Relaxed structures: Pm-3m ScPt(110) on Im-3m Nb(110)

1 cell of ScPt(110) on 2 of Nb(110), with [001] along [001]; the film is strained by +0.4% and +0.4% in the plane and −0.2% along its normal. The learned potential PET-MAD placed the film on the substrate, for up to three pairs of terminations. DFT then relaxed up to 6 Å on each side of the interface, with the rest of the substrate held and the rest of the film rigid, and the same atoms of each slab alone.

The interface (10 Nb, 5 Pt and 5 Sc atoms), relaxed in r2SCAN+rVV10:
20
Lattice="1.9019 2.6897 0 -3.8039 2.6897 0 0 0 34.56" pbc="T T F"
Nb -0.954 2.686 6.901
Nb 1.899 2.686 6.901
Nb 0.949 1.343 9.127
Nb -0.002 4.033 9.127
Nb 0 0 11.473
Nb -0.951 2.69 11.473
Nb -1.898 1.346 13.76
Nb -2.849 4.036 13.754
Nb -3.797 2.692 15.994
Nb -0.944 2.692 16.077
Pt -1.891 1.347 18.344
Sc -2.842 4.038 18.495
Sc -0.941 2.695 20.718
Pt -3.797 2.696 20.752
Pt -1.886 1.346 23.011
Sc -2.837 4.035 23.011
Pt -3.787 2.689 25.335
Sc -0.934 2.689 25.295
Pt -1.887 1.345 27.378
Sc -2.839 4.039 27.627

The strained slab of Pm-3m ScPt(110) alone (5 Pt and 5 Sc atoms), relaxed in r2SCAN+rVV10:
10
Lattice="1.9019 2.6897 0 -3.8039 2.6897 0 0 0 22.4" pbc="T T F"
Sc 0.96 1.358 6.591
Pt -1.893 1.357 6.836
Pt 0.01 0.013 8.876
Sc -0.942 2.703 8.934
Pt -1.895 1.36 11.2
Sc 0.958 1.36 11.2
Pt 0.008 0.013 13.524
Sc -0.943 2.703 13.484
Pt -1.896 1.359 15.567
Sc 0.956 1.363 15.816
